Relaxed point defects in TiTaSbO6 (Cc)

Each is one defect in a periodic cell, named by the atoms that it adds and removes. Nearby atoms may have rearranged, and its site needn't be the most stable one. Unless it was free, the lattice is the bulk crystal's, which may come from another functional.

One O vacancy (O47Sb8Ta8Ti8, charge +2), loosely relaxed in r2SCAN:
71
Lattice="-8.1445 -2.4236 -5.4913 -8.461 -2.4236 5.5355 -8.3028 7.2708 0.0221" pbc="T T T"
O -11.798 0.275 -4.65
Ta -13.545 1.168 -4.548
Sb -16.478 3.401 -4.119
Ti -11.021 -1.286 -3.704
O -12.874 2.725 -3.541
O -9.332 -0.388 -3.232
O -17.633 2.012 -3.205
O -14.297 0.191 -3.139
O -14.265 5.063 -3.112
O -10.538 -2.557 -2.305
O -7.067 0.378 -2.294
O -10.507 2.288 -2.337
O -15.402 2.821 -2.266
O -11.907 -0.233 -1.906
O -11.89 4.62 -1.854
Ta -13.612 -1.145 -1.804
Ta -5.286 1.211 -1.798
O -20.183 2.137 -1.843
Ta -13.636 3.693 -1.799
Sb -8.35 -0.966 -1.452
Sb -16.627 1.451 -1.401
Sb -8.299 3.9 -1.44
Ti -11.103 1.33 -0.962
Ti -19.404 3.736 -0.889
O -12.958 -2.701 -0.777
O -4.647 -0.348 -0.766
O -12.964 2.151 -0.794
O -9.453 0.403 -0.47
O -17.713 2.858 -0.456
O -9.436 5.289 -0.506
Ti -11.256 5.868 -0.524
O -17.695 -2.019 -0.408
O -14.342 -0.18 -0.368
O -5.993 2.203 -0.393
O -22.648 2.216 -0.324
O -14.326 4.642 -0.326
O -18.893 0.173 0.443
O -2.326 0.191 0.359
O -10.626 2.62 0.44
O -15.448 -2.789 0.494
O -10.626 -2.282 0.526
O -7.224 -0.354 0.507
O -15.502 2.055 0.507
O -7.172 4.463 0.451
O -11.967 0.323 0.794
Ta -13.784 1.227 0.941
O -20.269 2.675 0.881
O -11.979 5.113 0.938
Ta -13.666 -3.697 0.964
Ta -5.563 -1.202 0.98
Sb -16.703 3.452 1.349
Sb -16.654 -1.418 1.388
Sb -8.469 0.97 1.41
Ti -11.281 -1.075 1.708
Ti -19.469 1.137 1.827
O -4.733 0.294 1.939
Ti -11.153 3.458 1.921
O -12.904 -2.183 2.019
O -13.029 2.722 1.969
O -9.535 -0.484 2.315
O -17.835 2.104 2.312
O -14.323 0.168 2.382
O -14.434 5.056 2.441
O -7.267 0.37 3.241
O -10.656 2.166 3.194
O -15.548 2.823 3.228
O -11.95 -0.397 3.619
Ta -13.758 3.663 3.745
Sb -8.398 -0.984 4.193
Ti -11.241 1.232 4.643
O -13.097 2.09 4.713

One O vacancy (O47Sb8Ta8Ti8, charge +3, atomic moments summing to 0.8 μB), loosely relaxed in r2SCAN:
71
Lattice="-8.1445 -2.4236 -5.4913 -8.461 -2.4236 5.5355 -8.3028 7.2708 0.0221" pbc="T T T"
O -11.812 0.264 -4.664
Ta -13.545 1.156 -4.556
Sb -16.481 3.407 -4.097
Ti -11.023 -1.289 -3.709
O -12.867 2.708 -3.535
O -9.336 -0.386 -3.232
O -14.307 0.186 -3.151
O -17.636 2.016 -3.198
O -14.267 5.054 -3.113
O -10.519 -2.549 -2.292
O -7.077 0.383 -2.303
O -10.459 2.303 -2.318
O -15.399 2.81 -2.279
O -11.907 -0.22 -1.914
O -11.895 4.618 -1.854
Ta -13.604 -1.137 -1.805
Ta -5.298 1.217 -1.803
O -20.175 2.148 -1.844
Ta -13.64 3.692 -1.786
Sb -8.357 -0.966 -1.46
Sb -16.622 1.429 -1.416
Sb -8.312 3.968 -1.428
Ti -11.096 1.332 -0.962
Ti -19.404 3.746 -0.888
O -12.933 -2.685 -0.763
O -4.661 -0.343 -0.764
O -12.949 2.155 -0.789
O -9.458 0.389 -0.458
O -17.704 2.843 -0.452
O -9.443 5.307 -0.497
Ti -11.284 5.881 -0.531
O -17.7 -2.023 -0.407
O -14.337 -0.171 -0.373
O -6.023 2.216 -0.409
O -22.645 2.225 -0.333
O -14.341 4.64 -0.319
O -2.327 0.191 0.357
O -10.605 2.615 0.442
O -7.195 4.464 0.424
O -15.447 -2.788 0.494
O -7.224 -0.352 0.506
O -18.902 0.161 0.451
O -15.493 2.059 0.491
O -10.58 -2.313 0.561
O -11.96 0.313 0.801
Ta -13.773 1.221 0.941
O -20.266 2.666 0.887
O -11.986 5.113 0.932
Ta -13.667 -3.698 0.97
Ta -5.569 -1.201 0.987
Sb -16.718 3.418 1.312
Sb -16.657 -1.417 1.387
Sb -8.474 0.954 1.409
Ti -11.28 -1.082 1.719
Ti -19.493 1.119 1.828
O -4.724 0.288 1.948
Ti -11.15 3.453 1.914
O -12.901 -2.184 2.022
O -13.026 2.724 1.972
O -9.525 -0.498 2.333
O -17.825 2.102 2.329
O -14.335 0.173 2.379
O -14.447 5.053 2.441
O -7.262 0.369 3.237
O -10.652 2.171 3.197
O -15.566 2.836 3.196
O -11.957 -0.397 3.611
Ta -13.733 3.68 3.743
Sb -8.389 -0.976 4.202
Ti -11.244 1.225 4.635
O -13.104 2.097 4.708

One Ti vacancy (O48Sb8Ta8Ti7, charge -4), loosely relaxed in r2SCAN:
71
Lattice="-8.1445 -2.4236 -5.4913 -8.461 -2.4236 5.5355 -8.3028 7.2708 0.0221" pbc="T T T"
O -11.799 0.286 -4.57
Ta -13.534 1.116 -4.591
Sb -16.514 3.384 -4.125
Ti -11.014 -1.291 -3.575
O -12.906 2.738 -3.556
O -9.322 -0.393 -3.22
O -17.635 2.011 -3.21
O -14.24 0.248 -3.079
O -14.347 5.023 -3.148
O -10.522 -2.578 -2.281
O -10.593 2.302 -2.27
O -15.422 2.83 -2.276
O -7.144 0.467 -2.247
O -11.904 -0.281 -1.886
O -20.197 2.116 -1.879
O -11.92 4.656 -1.894
Ta -13.666 -1.193 -1.782
Ta -13.61 3.727 -1.836
Sb -8.278 -0.926 -1.382
Sb -16.472 1.363 -1.381
Sb -8.294 3.895 -1.437
Ti -11.066 6.199 -0.886
O -4.634 -0.266 -0.772
Ti -11.15 1.252 -0.811
O -13.035 2.176 -0.841
Ti -19.381 3.728 -0.801
O -12.923 -2.708 -0.748
O -17.746 -2.099 -0.476
O -9.431 0.428 -0.481
O -17.73 2.623 -0.517
O -6.026 2.216 -0.391
O -14.355 4.677 -0.382
O -9.425 5.2 -0.426
O -14.378 -0.247 -0.346
O -22.671 2.205 -0.328
O -15.514 1.999 0.392
O -10.262 -2.603 0.451
O -7.165 -0.362 0.458
O -18.873 0.159 0.509
O -2.315 0.161 0.513
O -10.645 2.64 0.464
O -7.189 4.437 0.495
O -15.427 -2.803 0.561
O -12.04 0.448 0.708
Ta -5.393 -1.254 0.94
Ta -13.718 1.211 0.945
O -20.29 2.651 0.88
O -11.99 5.117 0.911
Ta -13.695 -3.653 0.98
Sb -16.954 3.53 1.172
Sb -16.616 -1.487 1.366
Sb -8.367 0.985 1.399
Ti -19.495 1.097 1.903
Ti -11.178 3.585 1.9
O -4.74 0.298 1.958
O -13.065 2.738 1.969
O -13.146 -2.223 2.08
O -9.463 -0.39 2.206
O -17.847 2.1 2.3
O -14.42 0.207 2.385
O -14.424 5.086 2.41
O -7.229 0.414 3.182
O -10.672 2.255 3.213
O -15.515 2.781 3.319
O -10.413 -2.524 3.443
Ta -13.646 -1.152 3.634
Ta -13.801 3.693 3.733
O -12.08 -0.16 3.791
Sb -8.757 -1.133 3.865
Ti -11.222 1.311 4.632
O -13.098 2.162 4.771

One Ti vacancy (O48Sb8Ta8Ti7, charge -3, atomic moments summing to 0.8 μB), loosely relaxed in r2SCAN:
71
Lattice="-8.1445 -2.4236 -5.4913 -8.461 -2.4236 5.5355 -8.3028 7.2708 0.0221" pbc="T T T"
O -11.811 0.276 -4.571
Ta -13.547 1.106 -4.58
Sb -16.495 3.367 -4.098
Ti -11.022 -1.283 -3.571
O -12.903 2.72 -3.55
O -9.339 -0.379 -3.209
O -17.637 2.008 -3.189
O -14.364 5 -3.181
O -14.266 0.216 -3.082
O -10.52 -2.552 -2.257
O -7.144 0.44 -2.27
O -10.592 2.306 -2.261
O -15.414 2.825 -2.275
O -11.909 -0.276 -1.874
O -20.21 2.122 -1.891
O -11.913 4.693 -1.909
Ta -13.625 -1.176 -1.768
Ta -13.595 3.737 -1.843
Sb -8.287 -0.945 -1.393
Sb -16.475 1.371 -1.365
Sb -8.292 3.885 -1.448
Ti -11.008 6.198 -0.854
O -12.939 -2.716 -0.756
O -4.585 -0.26 -0.794
Ti -11.15 1.286 -0.78
O -13.029 2.192 -0.835
Ti -19.379 3.726 -0.799
O -17.767 -2.084 -0.457
O -9.426 0.423 -0.472
O -17.738 2.631 -0.511
O -22.735 2.223 -0.381
O -6.026 2.203 -0.397
O -14.349 4.699 -0.406
O -9.449 5.138 -0.394
O -14.379 -0.26 -0.339
O -7.148 -0.347 0.437
O -15.513 1.998 0.397
O -15.523 -2.879 0.471
O -10.312 -2.628 0.5
O -18.875 0.147 0.509
O -2.31 0.145 0.537
O -10.623 2.634 0.483
O -7.186 4.426 0.492
O -12.045 0.453 0.71
Ta -5.385 -1.245 0.918
Ta -13.726 1.217 0.949
O -20.335 2.618 0.861
O -11.968 5.129 0.88
Ta -13.702 -3.681 0.952
Sb -16.96 3.54 1.182
Sb -8.375 0.99 1.342
Sb -16.609 -1.497 1.384
Ti -19.488 1.084 1.903
Ti -11.178 3.602 1.908
O -13.207 -2.23 2.041
O -4.745 0.297 1.962
O -13.067 2.75 1.961
O -9.432 -0.396 2.208
O -17.86 2.106 2.302
O -14.42 0.216 2.395
O -14.427 5.088 2.379
O -7.25 0.375 3.213
O -10.689 2.256 3.216
O -15.528 2.786 3.304
O -10.143 -2.493 3.565
Ta -13.644 -1.151 3.632
Ta -13.814 3.696 3.708
O -12.069 -0.18 3.777
Sb -8.688 -0.975 3.902
Ti -11.271 1.33 4.622
O -13.114 2.164 4.766

One Ta vacancy (O48Sb8Ta7Ti8, charge -5), loosely relaxed in r2SCAN:
71
Lattice="-8.1445 -2.4236 -5.4913 -8.461 -2.4236 5.5355 -8.3028 7.2708 0.0221" pbc="T T T"
O -11.826 0.204 -4.712
Sb -16.597 3.468 -4.189
Ti -10.991 -1.298 -3.677
O -12.89 2.735 -3.542
O -9.37 -0.415 -3.216
O -17.624 2.046 -3.206
O -14.241 0.264 -3.065
O -14.265 5.056 -3.109
O -10.559 -2.602 -2.311
O -10.56 2.212 -2.281
O -7.184 0.341 -2.246
O -15.417 2.84 -2.249
O -11.878 -0.275 -1.871
O -11.884 4.56 -1.864
Ta -13.62 -1.138 -1.828
O -20.187 2.139 -1.832
Ta -13.6 3.616 -1.847
Sb -8.292 -1.003 -1.404
Sb -16.609 1.472 -1.397
Sb -8.203 3.844 -1.321
Ti -11.125 1.278 -0.881
Ti -11.168 6.15 -0.933
O -12.974 -2.716 -0.813
O -12.962 2.114 -0.789
Ti -19.381 3.834 -0.763
O -4.539 -0.427 -0.717
O -17.707 -1.988 -0.501
O -9.423 0.389 -0.45
O -14.353 -0.218 -0.363
O -17.726 2.824 -0.438
O -14.326 4.622 -0.393
O -9.416 5.248 -0.432
O -22.65 2.237 -0.343
O -6.4 2.292 -0.248
O -10.605 -2.217 0.461
O -7.18 -0.43 0.482
O -18.933 0.189 0.493
O -2.224 0.151 0.459
O -15.47 2.093 0.467
O -10.608 2.573 0.481
O -7.184 4.588 0.477
O -15.443 -2.755 0.553
Ta -5.345 -1.239 0.828
Ta -5.468 3.44 0.762
O -11.995 0.259 0.86
O -20.267 2.692 0.889
Ta -13.704 -3.646 0.99
Ta -13.762 1.1 1.046
O -11.951 5.058 0.969
Sb -8.351 0.97 1.302
Sb -16.692 3.376 1.428
Sb -16.472 -1.39 1.636
O -12.957 -2.162 1.868
O -4.754 0.301 1.947
Ti -19.523 1.105 1.854
Ti -11.177 3.531 1.897
Ti -11.355 -1.219 2.025
O -13.019 2.663 2.008
O -9.423 -0.445 2.241
O -14.679 0.238 2.318
O -17.801 1.988 2.324
O -14.403 5.002 2.349
O -10.628 -2.595 3.223
O -7.238 0.397 3.228
O -10.615 2.339 3.26
O -15.573 2.816 3.266
O -11.791 -0.142 3.498
Ta -13.744 3.743 3.708
Sb -8.514 -0.928 4.063
Ti -11.248 1.213 4.578
O -13.148 2.11 4.714

One Ta vacancy (O48Sb8Ta7Ti8, charge -4, atomic moments summing to 0.8 μB), loosely relaxed in r2SCAN:
71
Lattice="-8.1445 -2.4236 -5.4913 -8.461 -2.4236 5.5355 -8.3028 7.2708 0.0221" pbc="T T T"
O -11.825 0.212 -4.707
Ta -13.558 1.086 -4.701
Sb -16.638 3.496 -4.168
Ti -11.018 -1.305 -3.693
O -12.903 2.707 -3.54
O -9.371 -0.385 -3.214
O -14.269 0.134 -3.211
O -17.645 2.053 -3.191
O -14.273 5.049 -3.115
O -10.534 -2.572 -2.305
O -10.583 2.191 -2.259
O -7.242 0.409 -2.232
O -15.411 2.813 -2.245
Ta -13.611 -1.168 -1.851
O -11.905 -0.266 -1.882
O -20.188 2.167 -1.863
Ta -13.624 3.617 -1.853
O -11.885 4.528 -1.871
Sb -8.323 -0.978 -1.393
Sb -16.631 1.486 -1.375
Sb -8.07 3.761 -1.181
Ti -11.136 1.269 -0.851
Ti -11.148 6.102 -0.93
O -12.975 -2.711 -0.801
Ti -19.365 3.847 -0.774
O -4.524 -0.45 -0.726
O -12.998 2.109 -0.748
O -14.386 -0.145 -0.495
O -6.338 2.593 -0.517
O -17.625 -1.928 -0.405
O -9.463 0.362 -0.412
O -22.673 2.263 -0.363
O -17.725 2.862 -0.43
O -14.349 4.627 -0.413
O -9.403 5.266 -0.394
O -2.242 0.171 0.449
O -15.415 -2.735 0.543
O -10.62 -2.208 0.476
O -7.166 -0.382 0.471
O -15.479 2.145 0.456
O -10.635 2.546 0.511
O -7.187 4.625 0.538
O -18.81 0.147 0.563
Ta -5.352 -1.249 0.804
O -12.064 0.233 0.874
O -20.262 2.663 0.888
O -11.958 5.029 0.946
Ta -13.652 -3.678 0.996
Ta -13.792 1.111 0.981
Sb -8.368 0.95 1.36
Sb -16.704 3.377 1.471
Sb -16.465 -1.444 1.595
O -12.969 -2.176 1.897
O -4.722 0.267 1.937
Ti -19.449 1.098 1.901
Ti -11.184 3.543 1.907
O -14.928 0.073 2.039
O -13.043 2.598 2.038
Ti -11.358 -1.252 2.057
O -9.426 -0.457 2.282
O -17.819 1.996 2.307
O -14.412 4.981 2.326
O -10.637 -2.624 3.217
O -7.245 0.356 3.221
O -10.588 2.352 3.283
O -15.521 2.729 3.295
O -11.734 -0.131 3.54
Ta -13.747 3.756 3.705
Sb -8.507 -0.933 4.112
Ti -11.237 1.26 4.591
O -13.027 2.208 4.76

One Sb vacancy (O48Sb7Ta8Ti8, charge -3), loosely relaxed in r2SCAN:
71
Lattice="-8.1445 -2.4236 -5.4913 -8.461 -2.4236 5.5355 -8.3028 7.2708 0.0221" pbc="T T T"
O -11.793 0.279 -4.625
Ta -13.507 1.169 -4.574
Sb -16.515 3.407 -4.153
Ti -11.015 -1.286 -3.626
O -12.89 2.76 -3.563
O -9.317 -0.431 -3.234
O -17.639 2.035 -3.205
O -14.198 0.301 -3.082
O -14.262 5.051 -3.094
O -10.55 -2.601 -2.281
O -10.562 2.257 -2.339
O -15.415 2.834 -2.261
O -7.081 0.398 -2.192
O -11.893 -0.272 -1.904
Ta -13.71 -1.207 -1.803
Ta -5.331 1.231 -1.84
O -20.199 2.151 -1.82
Ta -13.603 3.689 -1.793
O -11.895 4.572 -1.834
Sb -8.294 -0.946 -1.384
Sb -16.601 1.469 -1.384
Sb -8.296 3.857 -1.411
Ti -11.093 1.242 -0.972
Ti -11.094 6.154 -0.883
O -12.966 -2.725 -0.775
O -4.659 -0.305 -0.794
O -12.992 2.107 -0.803
Ti -19.406 3.741 -0.822
O -9.43 0.424 -0.534
O -9.412 5.231 -0.457
O -17.79 -1.967 -0.392
O -6.011 2.206 -0.362
O -17.716 2.83 -0.433
O -14.387 -0.21 -0.348
O -22.636 2.177 -0.294
O -14.342 4.629 -0.347
O -18.978 0.256 0.432
O -10.664 2.61 0.419
O -10.606 -2.256 0.459
O -7.19 -0.417 0.49
O -2.339 0.149 0.468
O -15.483 2.047 0.502
O -7.179 4.455 0.473
O -15.422 -2.769 0.634
O -11.997 0.25 0.869
O -20.264 2.729 0.926
O -11.984 5.111 0.907
Ta -13.781 -3.63 0.954
Ta -5.396 -1.262 0.961
Ta -13.679 1.141 0.955
Sb -16.762 -1.477 1.218
Sb -16.657 3.414 1.407
Sb -8.321 0.923 1.521
Ti -19.509 1.187 1.825
Ti -11.175 3.514 1.844
Ti -11.103 -1.267 1.919
O -4.724 0.301 1.942
O -13.045 -2.126 2.001
O -13.039 2.709 1.971
O -9.564 -0.397 2.172
O -17.786 2.025 2.324
O -14.425 0.228 2.418
O -14.411 5.025 2.398
O -7.171 0.466 3.114
O -10.716 -2.663 3.205
O -10.658 2.25 3.177
O -15.57 2.813 3.255
O -12.041 -0.288 3.629
Ta -13.757 3.691 3.75
Ti -11.182 1.217 4.591
O -13.133 2.114 4.711

One Sb vacancy (O48Sb7Ta8Ti8, charge -2, atomic moments summing to 0.8 μB), loosely relaxed in r2SCAN:
71
Lattice="-8.1445 -2.4236 -5.4913 -8.461 -2.4236 5.5355 -8.3028 7.2708 0.0221" pbc="T T T"
O -11.794 0.279 -4.617
Ta -13.513 1.175 -4.565
Sb -16.519 3.406 -4.159
Ti -11.037 -1.298 -3.64
O -12.888 2.763 -3.56
O -9.306 -0.432 -3.205
O -17.631 2.027 -3.208
O -14.206 0.301 -3.08
O -14.27 5.063 -3.092
O -10.539 -2.6 -2.294
O -10.562 2.252 -2.328
O -15.414 2.844 -2.264
O -7.103 0.417 -2.234
O -11.897 -0.271 -1.891
Ta -13.702 -1.195 -1.795
Ta -5.312 1.247 -1.828
O -20.19 2.147 -1.83
Ta -13.609 3.695 -1.798
O -11.896 4.574 -1.839
Sb -8.294 -0.899 -1.386
Sb -16.594 1.481 -1.374
Sb -8.294 3.863 -1.412
Ti -11.125 1.266 -0.965
Ti -11.092 6.147 -0.901
O -12.967 -2.723 -0.787
O -4.673 -0.306 -0.802
O -12.986 2.114 -0.798
Ti -19.399 3.736 -0.836
O -9.417 0.439 -0.476
O -9.414 5.237 -0.464
O -17.792 -1.988 -0.367
O -6.018 2.203 -0.358
O -17.71 2.846 -0.436
O -14.356 4.636 -0.352
O -14.393 -0.21 -0.348
O -22.626 2.173 -0.291
O -10.604 -2.24 0.437
O -18.951 0.25 0.441
O -10.651 2.603 0.431
O -7.216 -0.427 0.462
O -2.351 0.154 0.455
O -15.479 2.052 0.504
O -7.178 4.456 0.471
O -15.408 -2.771 0.603
O -12.004 0.25 0.871
O -20.253 2.731 0.919
O -11.98 5.106 0.901
Ta -13.765 -3.644 0.952
Ta -5.37 -1.281 0.958
Ta -13.687 1.148 0.967
Sb -16.741 -1.511 1.223
Sb -16.652 3.413 1.421
Sb -8.352 0.859 1.52
Ti -19.502 1.188 1.826
Ti -11.133 -1.286 1.895
O -4.729 0.3 1.937
Ti -11.16 3.51 1.858
O -13.054 -2.123 1.996
O -13.028 2.704 1.978
O -9.59 -0.406 2.218
O -17.784 2.021 2.328
O -14.434 0.227 2.421
O -14.408 5.029 2.395
O -7.187 0.478 3.09
O -10.729 -2.667 3.185
O -10.633 2.236 3.184
O -15.56 2.812 3.253
O -12.046 -0.282 3.636
Ta -13.752 3.687 3.75
Ti -11.182 1.222 4.603
O -13.116 2.115 4.717

One interstitial O atom (O49Sb8Ta8Ti8, charge -2), loosely relaxed in r2SCAN:
73
Lattice="-8.1445 -2.4236 -5.4913 -8.461 -2.4236 5.5355 -8.3028 7.2708 0.0221" pbc="T T T"
O -11.782 0.223 -4.62
Ta -13.487 1.116 -4.589
Sb -16.488 3.345 -4.158
Ti -11.009 -1.342 -3.648
O -12.861 2.649 -3.506
O -9.329 -0.523 -3.15
O -14.267 0.152 -3.173
O -17.582 1.98 -3.196
O -14.263 4.954 -3.13
O -10.592 -2.684 -2.324
O -10.56 2.205 -2.27
O -15.369 2.756 -2.261
O -7.146 0.232 -2.191
O -11.904 -0.301 -1.856
Ta -5.299 1.173 -1.863
O -20.224 2.086 -1.89
O -11.885 4.546 -1.868
Ta -13.638 -1.164 -1.773
Ta -13.586 3.619 -1.764
Sb -8.158 3.98 -1.529
Sb -16.557 1.399 -1.361
Sb -8.376 -1.09 -1.329
Ti -19.49 3.553 -0.961
Ti -11.143 1.27 -0.859
Ti -11.048 6.091 -0.904
O -12.98 -2.748 -0.784
O -4.652 -0.349 -0.822
O -12.988 2.087 -0.704
O -17.748 2.772 -0.502
O -17.735 -2.076 -0.445
O -14.375 -0.126 -0.435
O -9.466 0.326 -0.418
O -22.563 2.119 -0.369
O -6.01 2.193 -0.447
O -14.34 4.617 -0.372
O -9.462 5.162 -0.394
O -10.61 -2.328 0.445
O -2.303 0.163 0.424
O -7.108 4.464 0.407
O -7.188 -0.428 0.504
O -18.83 0.144 0.495
O -15.524 2.046 0.514
O -10.586 2.547 0.466
O -15.442 -2.858 0.554
Ta -13.7 -3.827 0.919
Ta -5.372 -1.272 0.928
O -12.056 0.216 0.943
O -20.236 2.597 0.87
O -11.937 5.131 0.869
Ta -13.823 1.137 1.149
Sb -16.814 3.492 1.296
Sb -8.385 0.94 1.374
Sb -16.563 -1.516 1.528
Ti -11.218 -1.352 1.799
O -12.907 2.799 1.845
Ti -11.153 3.558 1.835
O -4.746 0.279 1.94
Ti -19.462 1.075 1.867
O -12.913 -2.342 2.012
O -14.543 -0.475 2.014
O -17.819 2.047 2.248
O -9.497 -0.458 2.288
O -14.356 5.003 2.366
O -14.537 1.651 2.971
O -10.616 -2.608 3.242
O -7.277 0.375 3.237
O -10.642 2.225 3.207
O -15.988 3.385 3.415
O -12.126 -0.261 3.605
Ta -13.908 3.476 3.58
Sb -8.496 -1.007 4.106
Ti -11.205 1.293 4.614
O -12.986 2.167 4.832

One interstitial O atom (O49Sb8Ta8Ti8, charge -1, atomic moments summing to 0.9 μB), loosely relaxed in r2SCAN:
73
Lattice="-8.1445 -2.4236 -5.4913 -8.461 -2.4236 5.5355 -8.3028 7.2708 0.0221" pbc="T T T"
O -11.798 0.214 -4.619
Ta -13.503 1.114 -4.575
Sb -16.485 3.353 -4.125
Ti -11.019 -1.337 -3.657
O -12.864 2.653 -3.523
O -9.329 -0.497 -3.176
O -14.271 0.139 -3.167
O -17.589 1.977 -3.19
O -14.269 4.968 -3.12
O -10.58 -2.676 -2.318
O -10.557 2.205 -2.273
O -15.366 2.752 -2.277
O -7.111 0.261 -2.233
O -11.9 -0.306 -1.864
O -20.23 2.084 -1.88
O -11.885 4.545 -1.871
Ta -13.625 -1.179 -1.778
Ta -5.285 1.165 -1.836
Ta -13.582 3.624 -1.773
Sb -8.256 3.938 -1.459
Sb -8.328 -1.065 -1.356
Sb -16.554 1.375 -1.4
Ti -19.492 3.575 -0.964
Ti -11.124 1.25 -0.866
Ti -11.061 6.104 -0.911
O -12.963 -2.751 -0.778
O -4.64 -0.36 -0.807
O -12.975 2.086 -0.719
O -6.016 2.206 -0.455
O -17.757 2.743 -0.518
O -17.714 -2.097 -0.425
O -14.357 -0.148 -0.424
O -9.442 0.325 -0.431
O -14.343 4.609 -0.374
O -9.482 5.176 -0.37
O -22.555 2.133 -0.34
O -2.313 0.159 0.429
O -7.126 4.458 0.427
O -15.435 -2.862 0.528
O -10.575 -2.356 0.467
O -7.176 -0.432 0.49
O -18.841 0.116 0.499
O -15.521 2.038 0.451
O -10.575 2.539 0.465
Ta -5.372 -1.294 0.934
O -12.03 0.214 0.907
O -20.238 2.602 0.885
O -11.953 5.089 0.884
Ta -13.679 -3.798 0.954
Ta -13.812 1.178 1.073
Sb -16.864 3.465 1.208
Sb -16.624 -1.531 1.45
Sb -8.375 0.938 1.365
Ti -11.205 -1.327 1.792
Ti -11.141 3.545 1.83
O -4.744 0.258 1.946
Ti -19.46 1.066 1.866
O -12.89 2.716 1.911
O -12.925 -2.302 2.005
O -14.443 -0.296 2.117
O -9.485 -0.459 2.295
O -17.806 2.037 2.253
O -14.369 4.972 2.368
O -14.788 1.813 2.936
O -10.624 -2.604 3.24
O -7.262 0.35 3.235
O -10.622 2.223 3.223
O -15.995 3.38 3.509
O -12.093 -0.271 3.616
Ta -13.879 3.523 3.645
Sb -8.474 -1.024 4.099
Ti -11.213 1.273 4.601
O -13.004 2.124 4.788

One interstitial Ti atom (O48Sb8Ta8Ti9, charge +4), loosely relaxed in r2SCAN:
73
Lattice="-8.1445 -2.4236 -5.4913 -8.461 -2.4236 5.5355 -8.3028 7.2708 0.0221" pbc="T T T"
O -11.797 0.283 -4.638
Ta -13.602 1.212 -4.526
Sb -16.485 3.462 -4.165
Ti -10.98 -1.309 -3.691
O -12.834 2.688 -3.487
O -9.325 -0.383 -3.223
O -17.63 2.058 -3.235
O -14.281 4.997 -3.178
O -14.272 0.179 -3.129
O -10.507 -2.62 -2.367
O -7.049 0.354 -2.288
O -15.403 2.807 -2.291
O -10.511 2.395 -2.125
O -20.164 2.133 -1.977
Ta -13.584 -1.207 -1.854
O -11.886 -0.25 -1.901
O -11.919 4.633 -1.918
Ta -5.334 1.264 -1.837
Ta -13.651 3.659 -1.805
Sb -8.337 -1.009 -1.451
Sb -16.615 1.399 -1.45
Sb -8.314 3.863 -1.451
Ti -19.401 3.661 -0.981
Ti -11.11 1.248 -0.912
Ti -11.065 6.159 -0.924
O -12.91 -2.734 -0.812
O -4.604 -0.249 -0.829
O -12.947 2.148 -0.736
O -9.382 0.429 -0.515
O -17.732 2.774 -0.485
O -9.429 5.221 -0.458
O -17.696 -1.99 -0.381
Ti -19.353 -1.048 -0.404
O -14.401 -0.244 -0.424
O -22.662 2.236 -0.422
O -5.995 2.243 -0.401
O -14.338 4.674 -0.398
O -10.463 -2.348 0.367
O -2.268 0.195 0.378
O -15.46 -2.82 0.463
O -7.179 -0.418 0.458
O -15.514 2.066 0.469
O -7.153 4.499 0.472
O -18.752 0.198 0.706
O -12.053 0.149 0.803
Ta -13.884 1.121 0.838
O -10.635 2.342 0.803
O -11.933 5.127 0.777
Ta -13.686 -3.748 0.924
Ta -5.451 -1.229 0.889
O -20.264 2.65 0.86
Sb -8.262 1.053 1.25
Sb -16.757 3.458 1.281
Sb -16.607 -1.413 1.435
Ti -11.184 -1.575 1.762
O -4.711 0.29 1.917
Ti -11.212 3.858 1.861
O -13.002 -2.187 1.951
Ti -19.507 1.262 2.034
O -12.886 2.466 2.062
O -9.734 -0.122 2.163
O -14.457 0.139 2.331
Ti -11.227 1.13 2.267
O -17.81 2.113 2.349
O -14.31 4.954 2.314
O -10.587 -2.619 3.149
O -7.253 0.358 3.163
O -15.506 2.77 3.228
O -12.04 -0.11 3.487
O -10.616 2.354 3.462
Ta -13.813 3.592 3.699
Sb -8.381 -0.928 4.216
O -13.042 2.193 4.84

One interstitial Ti atom (O48Sb8Ta8Ti9, charge +3, atomic moments summing to 0.9 μB), loosely relaxed in r2SCAN:
73
Lattice="-8.1445 -2.4236 -5.4913 -8.461 -2.4236 5.5355 -8.3028 7.2708 0.0221" pbc="T T T"
O -11.797 0.285 -4.631
Ta -13.589 1.2 -4.528
Sb -16.475 3.446 -4.159
Ti -10.984 -1.3 -3.687
O -12.841 2.695 -3.501
O -9.321 -0.387 -3.226
O -17.609 2.05 -3.231
O -14.282 5.002 -3.169
O -14.272 0.189 -3.121
O -10.509 -2.609 -2.351
O -7.045 0.358 -2.297
O -15.396 2.816 -2.291
O -10.512 2.377 -2.156
O -20.186 2.148 -1.951
O -11.885 -0.254 -1.903
O -11.915 4.62 -1.91
Ta -13.59 -1.205 -1.849
Ta -5.312 1.271 -1.835
Ta -13.638 3.659 -1.799
Sb -8.309 -1.01 -1.45
Sb -16.609 1.423 -1.452
Sb -8.306 3.868 -1.443
Ti -19.403 3.685 -0.958
Ti -11.099 1.252 -0.919
Ti -11.068 6.143 -0.906
O -12.922 -2.727 -0.802
O -4.606 -0.256 -0.825
O -12.953 2.135 -0.75
Ti -19.363 -1.059 -0.475
O -9.372 0.416 -0.524
O -17.735 2.783 -0.479
O -9.42 5.223 -0.456
O -17.698 -1.998 -0.395
O -14.418 -0.244 -0.426
O -22.665 2.233 -0.406
O -6.002 2.231 -0.392
O -14.34 4.662 -0.392
O -10.483 -2.331 0.397
O -7.164 -0.429 0.446
O -2.271 0.191 0.393
O -15.468 -2.824 0.456
O -15.522 2.073 0.478
O -7.147 4.493 0.466
O -18.778 0.191 0.679
O -10.619 2.358 0.733
O -12.076 0.145 0.779
Ta -13.894 1.125 0.84
O -11.943 5.119 0.804
Ta -13.687 -3.732 0.94
Ta -5.416 -1.249 0.897
O -20.271 2.658 0.864
Sb -8.253 1.033 1.233
Sb -16.764 3.462 1.289
Sb -16.61 -1.423 1.429
Ti -11.179 -1.516 1.809
O -4.717 0.294 1.923
Ti -11.196 3.797 1.905
O -13.011 -2.183 1.96
Ti -19.502 1.242 2.005
O -12.91 2.48 2.041
O -9.686 -0.126 2.18
Ti -11.228 1.155 2.203
O -14.459 0.145 2.336
O -17.81 2.105 2.345
O -14.337 4.963 2.324
O -10.603 -2.627 3.173
O -7.242 0.359 3.164
O -15.519 2.78 3.233
O -12.033 -0.14 3.504
O -10.599 2.387 3.464
Ta -13.821 3.61 3.705
Sb -8.389 -0.927 4.189
O -13.054 2.179 4.816
